Relaxed crystal structures

GeNCl (P4/nmm), relaxed in r2SCAN+D4:
{"group": "P4/nmm", "origin": 2, "cell": {"a": 3.66, "c": 8.325}, "sites": [["Ge", "2c", 0.25, 0.25, 0.0873], ["N", "2a", 0.75, 0.25, 0], ["Cl", "2c", 0.25, 0.25, 0.3418]]}

YNbN2Cl2 (I4mm), relaxed in r2SCAN+D4:
{"group": "I4mm", "cell": {"a": 3.828, "c": 15.996}, "sites": [["Nb", "2a", 0, 0, 0.0405], ["Y", "2a", 0, 0, 0.4227], ["N", "4b", 0, 0.5, 0.0011], ["Cl", "2a", 0, 0, 0.1841], ["Cl", "2a", 0, 0, 0.8362]]}

HfNBr (P4/nmm), relaxed in r2SCAN+D4:
{"group": "P4/nmm", "origin": 2, "cell": {"a": 3.973, "c": 9.293}, "sites": [["Hf", "2c", 0.25, 0.25, 0.0833], ["N", "2a", 0.75, 0.25, 0], ["Br", "2c", 0.25, 0.25, 0.3489]]}
